Relaxed structures: Ia-3 Lu2O3(110) on P42/nmc HfO2(100)

1 cell of Lu2O3(110) on 4 of HfO2(100), with [1-1-1] along [021]; the film is strained by +0.6% and −1.6% in the plane and +0.4% along its normal. The learned potential PET-MAD placed the film on the substrate, for up to three pairs of terminations. DFT then relaxed up to 6 Å on each side of the interface, with the rest of the substrate held and the rest of the film rigid, and the same atoms of each slab alone.

The interface (44 Hf, 40 Lu and 148 O atoms), relaxed in r2SCAN+rVV10:
232
Lattice="7.1284 5.1523 0 -7.1284 5.1523 0 0 0 50.4" pbc="T T F"
O -1.783 3.343 7.02
O 1.781 3.343 7.02
O -5.346 6.063 6.955
O -1.782 6.063 6.955
O 1.782 6.063 6.955
O 5.346 6.063 6.955
O -1.783 8.495 7.02
O 1.781 8.495 7.02
Hf -0.001 2.046 7.295
Hf -3.565 7.199 7.295
Hf -0.001 7.199 7.295
Hf 3.564 7.199 7.295
Hf -5.346 4.676 8.56
Hf -1.782 4.676 8.56
Hf 1.782 4.676 8.56
Hf 5.347 4.676 8.56
O 0.001 0.693 8.807
O -3.563 5.846 8.807
O 0.001 5.846 8.807
O 3.565 5.846 8.807
O -3.565 3.313 8.854
O -0.001 3.313 8.854
O 3.563 3.313 8.854
O -0.001 8.465 8.854
O -5.348 4.135 10.62
O -1.784 4.135 10.62
O 1.78 4.135 10.62
O 5.345 4.135 10.62
O -1.782 1.568 10.776
O 1.783 1.568 10.776
Hf 0.002 2.522 10.787
O -1.782 6.72 10.776
O 1.783 6.72 10.776
Hf -3.562 7.675 10.787
Hf 0.002 7.675 10.787
Hf 3.566 7.675 10.787
O 0 1.038 12.46
O -3.564 3.615 12.46
O 0 3.615 12.46
O 3.564 3.615 12.46
Hf -5.346 5.152 12.46
Hf -1.782 5.152 12.46
Hf 1.782 5.152 12.46
Hf 5.346 5.152 12.46
O -3.564 6.191 12.46
O 0 6.191 12.46
O 3.564 6.191 12.46
O 0 8.767 12.46
O -1.782 1.538 14.242
O 1.782 1.538 14.242
Hf -3.564 2.576 14.242
Hf 0 2.576 14.242
Hf 3.564 2.576 14.242
O -5.346 4.114 14.242
O -1.782 4.114 14.242
O 1.782 4.114 14.242
O 5.346 4.114 14.242
O -1.782 6.69 14.242
O 1.782 6.69 14.242
Hf 0 7.729 14.242
O 0 1.038 16.024
O -3.564 3.615 16.024
O 0 3.615 16.024
O 3.564 3.615 16.024
Hf -5.346 5.152 16.024
Hf -1.782 5.152 16.024
Hf 1.782 5.152 16.024
Hf 5.346 5.152 16.024
O -3.564 6.191 16.024
O 0 6.191 16.024
O 3.564 6.191 16.024
O 0 8.767 16.024
O -1.782 1.538 17.806
O 1.782 1.538 17.806
Hf -3.564 2.576 17.806
Hf 0 2.576 17.806
Hf 3.564 2.576 17.806
O -5.346 4.114 17.806
O -1.782 4.114 17.806
O 1.782 4.114 17.806
O 5.346 4.114 17.806
O -1.782 6.69 17.806
O 1.782 6.69 17.806
Hf 0 7.729 17.806
O 0 1.038 19.588
O -3.564 3.615 19.588
O 0 3.615 19.588
O 3.564 3.615 19.588
Hf -5.346 5.152 19.588
Hf -1.782 5.152 19.588
Hf 1.782 5.152 19.588
Hf 5.346 5.152 19.588
O -3.564 6.191 19.588
O 0 6.191 19.588
O 3.564 6.191 19.588
O 0 8.767 19.588
Hf -0.053 2.604 21.325
O -1.727 4.133 21.346
O -1.78 1.525 21.386
O 1.694 1.556 21.382
O -5.319 4.094 21.386
O 1.849 4.14 21.389
O 5.21 4.129 21.4
O -1.702 6.709 21.402
O 1.776 6.681 21.389
Hf -3.567 7.706 21.424
Hf 0.04 7.734 21.36
Hf 3.565 7.707 21.362
O -3.553 6.048 22.82
O -3.336 3.587 23.149
O 0.07 3.591 23.098
Hf -5.359 5.222 23.127
O -0.117 8.76 23.114
Hf 1.763 5.033 23.243
Hf 5.272 5.049 23.227
Hf -1.749 5.165 23.177
O 3.522 6.165 23.197
O -0.105 1.025 23.348
O 3.46 3.559 23.299
O 0.08 6.194 23.362
O -5.348 3.995 24.734
O 1.931 1.468 24.82
O -1.99 6.658 24.839
Hf -0.013 2.456 24.881
Hf -3.572 2.647 24.873
O -1.487 4.024 25.012
O 5.367 3.997 24.987
Hf -0.039 7.766 24.959
O 1.53 3.967 25.14
O -1.928 1.464 25.208
O 1.922 6.656 25.216
Hf 3.533 2.818 25.251
O -3.617 3.731 26.637
Lu -5.318 5.202 26.598
Lu -1.981 5.297 26.623
O 0.115 9.034 26.624
O 3.605 4.255 26.79
O 0.165 1.598 26.875
Lu 5.56 5.21 26.9
Lu 1.692 5.277 26.859
O -0.184 6.408 26.858
O -3.623 6.67 27.013
Lu 0.249 7.878 28.43
O 1.505 3.805 28.468
O -1.657 4.253 28.486
Lu 3.529 3.011 28.634
O 2.086 6.595 28.572
Lu -3.545 3.003 28.654
O -5.378 4.291 28.735
O 5.04 6.563 28.655
Lu -0.238 2.623 28.821
O -1.587 8.959 28.76
O -3.498 6.572 30.088
Lu 1.525 5.239 30.199
O -0.18 6.7 30.21
O 0.152 1.101 30.333
Lu -1.781 5.23 30.447
Lu 5.334 5.241 30.401
O 3.387 4.211 30.512
O -3.397 3.778 30.688
Lu -5.117 5.229 30.666
O -0.083 3.881 30.752
Lu -3.348 7.808 31.992
O -2.024 1.52 32.068
O 1.875 6.237 32.082
O -1.465 9.049 32.149
Lu -0.007 2.331 32.239
Lu -0.01 7.46 32.242
O 1.441 9.046 32.336
O 2.012 1.519 32.413
O -1.896 6.229 32.398
Lu 3.33 7.816 32.488
O 0.044 3.898 33.733
O 3.38 3.765 33.816
Lu 5.109 5.222 33.806
O -3.41 4.212 33.977
O -0.181 1.107 34.141
Lu -5.357 5.237 34.058
Lu 1.77 5.234 34.056
Lu -1.568 5.25 34.309
O 0.162 6.707 34.298
O 3.492 6.574 34.38
Lu 0.211 2.658 35.626
O 5.435 4.241 35.718
O 1.531 8.954 35.703
O -5.029 6.582 35.78
Lu -3.58 2.986 35.876
Lu 3.55 3.013 35.874
O -1.562 3.8 36.047
O 1.665 4.237 36.034
O -2.125 6.575 35.967
Lu -0.238 7.813 36.123
Lu -5.579 5.254 37.44
O 3.61 6.567 37.366
O -0.174 1.556 37.455
O 0.154 6.267 37.61
Lu -1.794 5.234 37.692
Lu 5.337 5.236 37.693
O -3.744 4.202 37.775
O 3.718 3.767 37.93
Lu 1.994 5.217 37.943
O -0.068 9.057 38.016
Lu -3.347 2.631 39.281
O -5.235 6.252 39.347
O -2.025 6.701 39.333
O -1.461 3.896 39.422
Lu -0.011 2.304 39.509
Lu 0.01 7.493 39.53
O 1.446 3.898 39.62
Lu 3.317 2.687 39.748
O 5.243 6.194 39.724
O 2.007 6.65 39.707
O 0.084 9.085 41.043
O -3.74 3.801 41.052
Lu -1.993 5.246 41.087
O 3.697 4.22 41.317
Lu -5.341 5.271 41.392
O -0.187 6.316 41.427
Lu 1.713 5.253 41.501
O 0.167 1.617 41.583
O -3.614 6.595 41.705
Lu 5.549 5.271 41.758
O 2.089 6.727 42.93
Lu 0.301 7.945 42.869
Lu 3.578 3.017 43.039
O -1.667 4.261 42.955
Lu -3.576 3.058 43.054
O 1.607 3.717 43.181
O -2.026 1.535 43.269
Lu -0.304 2.775 43.263
O -5.359 4.323 43.315
O -1.593 8.757 43.357

The strained slab of Ia-3 Lu2O3(110) alone (40 Lu and 60 O atoms), relaxed in r2SCAN+rVV10:
100
Lattice="7.1284 5.1523 0 -7.1284 5.1523 0 0 0 30.24" pbc="T T F"
O -3.67 3.783 6.826
O 0.102 9.088 6.751
O 3.705 4.498 6.966
Lu -2.106 5.199 6.962
O -0.162 6.069 7.008
Lu -5.373 5.169 7.152
Lu 1.778 5.203 7.179
O 0.195 1.478 7.349
Lu 5.651 5.193 7.341
O -3.589 6.513 7.385
Lu 0.182 7.751 8.419
Lu 3.567 2.998 8.737
O 1.535 3.804 8.654
O -1.711 4.221 8.727
O 2.059 6.549 8.71
Lu -3.57 2.972 8.824
O -5.45 4.173 9.012
O 5.029 6.567 8.971
O -1.546 8.939 8.967
Lu -0.239 2.604 9.076
O -3.506 6.582 10.307
Lu 1.527 5.239 10.428
O -0.18 6.694 10.384
O 0.159 1.087 10.58
O 3.395 4.202 10.708
Lu -1.795 5.238 10.668
Lu 5.338 5.214 10.657
O -3.408 3.763 10.893
Lu -5.117 5.211 10.898
O -0.064 3.894 10.979
Lu -3.348 7.801 12.209
O -2.024 1.512 12.284
O 1.875 6.23 12.299
O -1.466 9.041 12.366
Lu -0.007 2.324 12.456
Lu -0.01 7.452 12.459
O 2.012 1.511 12.629
O -1.896 6.221 12.615
O 1.441 9.038 12.553
Lu 3.33 7.808 12.705
O 0.044 3.891 13.95
O 3.38 3.757 14.033
Lu 5.109 5.214 14.023
O -3.41 4.204 14.194
Lu -5.357 5.23 14.275
Lu 1.77 5.227 14.273
O -0.181 1.1 14.357
Lu -1.569 5.242 14.526
O 0.161 6.699 14.515
O 3.492 6.566 14.597
Lu 0.211 2.65 15.843
O 5.435 4.233 15.935
O 1.531 8.947 15.919
O -5.029 6.574 15.997
Lu -3.581 2.978 16.093
Lu 3.55 3.005 16.091
O -2.125 6.567 16.184
O -1.562 3.792 16.264
O 1.665 4.229 16.25
Lu -0.238 7.805 16.34
O 3.61 6.559 17.583
O -0.174 1.548 17.672
Lu -5.579 5.247 17.657
O 0.154 6.259 17.827
Lu -1.794 5.226 17.909
Lu 5.337 5.229 17.909
O -3.744 4.194 17.992
O 3.718 3.759 18.147
Lu 1.994 5.209 18.16
O -0.068 9.049 18.233
Lu -3.347 2.623 19.498
O -1.461 3.888 19.639
O -5.235 6.244 19.564
O -2.025 6.694 19.55
Lu -0.012 2.297 19.726
Lu 0.01 7.485 19.747
O 1.446 3.891 19.837
O 5.243 6.186 19.941
O 2.007 6.642 19.924
Lu 3.317 2.68 19.965
O -3.74 3.793 21.269
Lu -1.993 5.238 21.304
O 0.084 9.078 21.26
O 3.697 4.212 21.534
Lu -5.341 5.263 21.609
O -0.187 6.308 21.644
Lu 1.713 5.245 21.718
O 0.167 1.609 21.8
O -3.614 6.588 21.922
Lu 5.549 5.263 21.975
O 2.089 6.72 23.147
Lu 0.301 7.937 23.086
O -1.667 4.253 23.172
Lu 3.578 3.009 23.256
Lu -3.576 3.051 23.271
O 1.607 3.71 23.397
O -2.026 1.527 23.486
Lu -0.304 2.767 23.48
O -5.359 4.315 23.532
O -1.593 8.749 23.574

The interface (44 Hf, 40 Lu and 148 O atoms), relaxed in r2SCAN+rVV10:
232
Lattice="7.1284 5.1523 0 -7.1284 5.1523 0 0 0 50.4" pbc="T T F"
O -5.346 6.063 6.899
O -1.782 6.063 6.899
O 1.782 6.063 6.899
O 5.346 6.063 6.899
O -1.783 3.343 6.965
O 1.781 3.343 6.965
O -1.783 8.495 6.965
O 1.781 8.495 6.965
Hf -0.001 2.046 7.239
Hf -3.565 7.199 7.239
Hf -0.001 7.199 7.239
Hf 3.564 7.199 7.239
Hf -5.346 4.676 8.504
Hf -1.782 4.676 8.504
Hf 1.782 4.676 8.504
Hf 5.347 4.676 8.504
O 0.001 0.693 8.751
O -3.565 3.313 8.798
O -0.001 3.313 8.798
O 3.563 3.313 8.798
O -3.563 5.846 8.751
O 0.001 5.846 8.751
O 3.565 5.846 8.751
O -0.001 8.465 8.798
O -5.348 4.135 10.564
O -1.784 4.135 10.564
O 1.78 4.135 10.564
O 5.345 4.135 10.564
O -1.782 1.568 10.72
O 1.783 1.568 10.72
Hf 0.002 2.522 10.731
O -1.782 6.72 10.72
O 1.783 6.72 10.72
Hf -3.562 7.675 10.731
Hf 0.002 7.675 10.731
Hf 3.566 7.675 10.731
O 0 1.038 12.404
O -3.564 3.615 12.404
O 0 3.615 12.404
O 3.564 3.615 12.404
Hf -5.346 5.152 12.404
Hf -1.782 5.152 12.404
Hf 1.782 5.152 12.404
Hf 5.346 5.152 12.404
O -3.564 6.191 12.404
O 0 6.191 12.404
O 3.564 6.191 12.404
O 0 8.767 12.404
O -1.782 1.538 14.186
O 1.782 1.538 14.186
Hf -3.564 2.576 14.186
Hf 0 2.576 14.186
Hf 3.564 2.576 14.186
O -5.346 4.114 14.186
O -1.782 4.114 14.186
O 1.782 4.114 14.186
O 5.346 4.114 14.186
O -1.782 6.69 14.186
O 1.782 6.69 14.186
Hf 0 7.729 14.186
O 0 1.038 15.968
O -3.564 3.615 15.968
O 0 3.615 15.968
O 3.564 3.615 15.968
Hf -5.346 5.152 15.968
Hf -1.782 5.152 15.968
Hf 1.782 5.152 15.968
Hf 5.346 5.152 15.968
O -3.564 6.191 15.968
O 0 6.191 15.968
O 3.564 6.191 15.968
O 0 8.767 15.968
O -1.782 1.538 17.75
O 1.782 1.538 17.75
Hf -3.564 2.576 17.75
Hf 0 2.576 17.75
Hf 3.564 2.576 17.75
O -5.346 4.114 17.75
O -1.782 4.114 17.75
O 1.782 4.114 17.75
O 5.346 4.114 17.75
O -1.782 6.69 17.75
O 1.782 6.69 17.75
Hf 0 7.729 17.75
O 0 1.038 19.532
O -3.564 3.615 19.532
O 0 3.615 19.532
O 3.564 3.615 19.532
Hf -5.346 5.152 19.532
Hf -1.782 5.152 19.532
Hf 1.782 5.152 19.532
Hf 5.346 5.152 19.532
O -3.564 6.191 19.532
O 0 6.191 19.532
O 3.564 6.191 19.532
O 0 8.767 19.532
O 1.763 1.591 21.225
Hf 0 2.572 21.331
O -5.388 4.135 21.321
O -1.802 4.107 21.305
O 5.384 4.138 21.305
O -1.763 6.692 21.289
O 1.773 6.697 21.32
Hf -0.014 7.747 21.278
Hf 3.569 7.708 21.26
O -1.775 1.524 21.39
O 1.81 4.109 21.369
Hf -3.552 7.703 21.356
O -3.62 6.093 22.904
O -3.635 3.575 23.035
O 0.103 1.04 23.147
Hf -1.874 5.101 23.13
Hf 1.713 5.148 23.111
O 3.55 6.111 23.126
O -0.049 6.198 23.11
O -0.012 8.787 23.096
O 3.847 3.523 23.199
O -0.12 3.628 23.166
Hf -5.325 5.064 23.187
Hf 5.41 5.098 23.172
O -1.744 1.465 24.731
Hf 3.595 7.579 24.709
O 1.865 4.023 24.775
O -1.841 6.606 24.751
O 1.733 6.595 24.795
Hf -0.058 7.638 24.767
O 1.922 1.532 24.91
Hf 0.105 2.53 24.916
O -2.114 4.013 24.986
Hf 3.612 2.758 25.107
O -5.368 3.999 25.062
O -1.571 9.141 25.153
O -0.073 1.177 26.635
O 0.149 3.879 26.639
Lu -1.615 5.266 26.577
Lu 1.774 5.423 26.614
Lu -5.287 5.449 26.733
O 3.591 6.804 26.651
O 3.374 3.963 26.828
O -0.047 6.782 26.778
Lu 5.188 5.282 26.858
O -3.377 6.442 26.86
O -5.25 3.915 28.227
Lu -0.217 2.607 28.335
O -1.998 4.085 28.345
O -1.57 8.809 28.427
Lu 3.604 2.644 28.559
Lu 3.548 7.71 28.609
O 1.665 1.599 28.657
O 1.919 6.225 28.749
O 5.3 6.415 28.841
Lu 0.25 7.74 28.763
Lu -5.095 5.19 30.113
O 0.1 3.613 30.213
O 3.36 4.058 30.195
Lu 5.381 4.844 30.338
O -3.215 6.428 30.268
Lu -1.772 4.837 30.38
O -0.304 6.424 30.439
O -3.652 3.614 30.547
O 0.262 9.182 30.514
Lu 1.563 5.182 30.605
O -1.704 1.267 31.847
Lu 3.361 2.59 31.92
O -5.496 6.286 31.93
O 1.971 6.733 32.092
Lu 0.022 2.603 32.171
Lu 0.024 7.758 32.172
O -1.929 8.78 32.255
Lu -3.316 2.619 32.423
O -1.586 4.075 32.412
O 1.745 3.943 32.494
Lu 5.592 5.179 33.74
O -0.217 6.323 33.817
O -3.441 6.761 33.832
O 0.352 9.102 33.894
Lu -5.326 5.534 33.988
Lu 1.8 5.507 33.99
O -0.082 1.605 34.148
O -3.873 3.943 34.081
Lu -1.985 5.182 34.237
O 3.819 6.32 34.161
O 1.862 3.935 35.48
O 5.207 4.077 35.569
Lu -0.198 7.775 35.554
O -1.594 3.635 35.724
Lu -3.542 2.602 35.806
Lu 3.589 2.605 35.806
O 1.637 6.723 35.889
O -5.158 6.287 36.044
Lu 0.246 2.585 36.057
O -1.815 6.425 36.13
Lu 2.033 5.177 37.375
O -3.772 4.041 37.451
O 3.915 6.417 37.532
O 0.127 8.758 37.465
Lu 5.371 4.828 37.625
Lu -1.754 4.852 37.623
O -0.307 1.262 37.719
O 3.485 3.597 37.782
O 0.264 4.04 37.796
Lu -5.546 5.184 37.871
O -1.712 6.427 39.107
O 1.643 6.27 39.211
Lu 3.354 7.732 39.214
O 1.968 1.579 39.385
Lu 0.026 7.766 39.439
Lu 0.018 2.584 39.457
O -1.927 3.623 39.524
O 5.541 4.097 39.726
Lu -3.303 7.774 39.681
O -5.382 3.962 39.806
O 0.343 3.937 41.146
Lu -1.534 5.127 41.052
O 3.701 6.715 41.117
O -0.218 1.163 41.164
Lu 1.81 5.496 41.31
O 3.308 3.918 41.431
Lu -5.338 5.514 41.411
O -0.073 6.758 41.396
O -3.305 6.326 41.46
Lu 5.194 5.12 41.748
Lu -0.278 2.578 42.821
O -5.307 3.897 42.786
O -1.946 4.034 42.811
Lu -3.523 2.55 43.002
Lu -3.535 7.712 42.973
O 1.665 1.862 43.217
Lu 0.331 7.715 43.188
O -1.61 8.595 43.203
O 1.902 6.281 43.323
O 5.28 6.47 43.413

The strained slab of Ia-3 Lu2O3(110) alone (40 Lu and 60 O atoms), relaxed in r2SCAN+rVV10:
100
Lattice="7.1284 5.1523 0 -7.1284 5.1523 0 0 0 30.24" pbc="T T F"
O -0.181 0.962 6.761
O 0.266 4.041 6.843
Lu -1.455 5.274 6.835
O 3.579 6.809 6.782
Lu 1.818 5.564 7.048
O -3.352 6.221 6.961
Lu -5.342 5.553 7.054
O -0.09 6.738 7.14
O 3.267 4.09 7.171
Lu 5.055 5.298 7.229
Lu -0.194 2.626 8.343
O -5.269 3.965 8.354
O -1.924 4.106 8.488
Lu -3.485 7.776 8.593
O -1.585 8.82 8.64
Lu -3.553 2.636 8.686
O 1.668 1.584 8.756
O 1.973 6.338 9.016
O 5.266 6.446 9.017
Lu 0.236 7.774 8.977
O 0.116 3.577 10.332
O 3.354 4.021 10.342
Lu -5.073 5.199 10.303
O -3.218 6.413 10.425
Lu -1.749 4.832 10.54
Lu 5.354 4.847 10.525
O -0.298 6.417 10.622
O -3.643 3.627 10.688
O 0.263 9.214 10.703
Lu 1.578 5.158 10.773
O -1.698 1.267 12.006
Lu 3.366 2.591 12.078
O -5.49 6.286 12.089
Lu 0.028 2.603 12.329
O 1.977 6.733 12.25
Lu 0.029 7.759 12.331
O -1.923 8.781 12.413
Lu -3.311 2.619 12.582
O -1.581 4.076 12.571
O 1.75 3.943 12.653
Lu 5.597 5.179 13.899
O -0.211 6.323 13.975
O -3.435 6.762 13.99
Lu -5.32 5.534 14.147
Lu 1.806 5.507 14.149
O 0.357 9.103 14.053
O -3.867 3.944 14.24
O -0.077 1.606 14.306
O 3.824 6.321 14.32
Lu -1.98 5.182 14.396
O 1.868 3.936 15.639
O 5.213 4.077 15.728
Lu -0.193 7.776 15.713
O -1.588 3.635 15.883
Lu -3.536 2.603 15.965
Lu 3.595 2.605 15.965
O 1.642 6.723 16.048
Lu 0.252 2.586 16.216
O -5.152 6.288 16.203
O -1.81 6.426 16.289
Lu 2.038 5.177 17.534
O -3.766 4.041 17.609
O 0.133 8.759 17.624
O 3.921 6.418 17.691
Lu 5.377 4.829 17.784
Lu -1.749 4.852 17.781
O -0.301 1.262 17.878
O 3.49 3.598 17.94
O 0.27 4.04 17.954
Lu -5.541 5.185 18.03
O -1.706 6.427 19.266
O 1.648 6.271 19.369
Lu 3.36 7.732 19.373
O 1.974 1.579 19.544
Lu 0.024 2.585 19.615
Lu 0.032 7.766 19.598
O -1.921 3.623 19.683
Lu -3.298 7.775 19.84
O 5.547 4.098 19.885
O -5.377 3.962 19.965
Lu -1.528 5.127 21.211
O -0.212 1.163 21.323
O 0.349 3.937 21.304
O 3.706 6.715 21.276
Lu 1.815 5.497 21.469
O 3.314 3.919 21.59
Lu -5.332 5.514 21.57
O -3.299 6.326 21.619
O -0.068 6.758 21.555
Lu 5.199 5.12 21.906
O -5.302 3.897 22.944
Lu -0.272 2.578 22.979
O -1.941 4.035 22.969
Lu -3.529 7.712 23.132
Lu -3.517 2.55 23.16
Lu 0.336 7.715 23.347
O 1.671 1.862 23.375
O -1.605 8.595 23.361
O 1.908 6.281 23.482
O 5.286 6.471 23.572
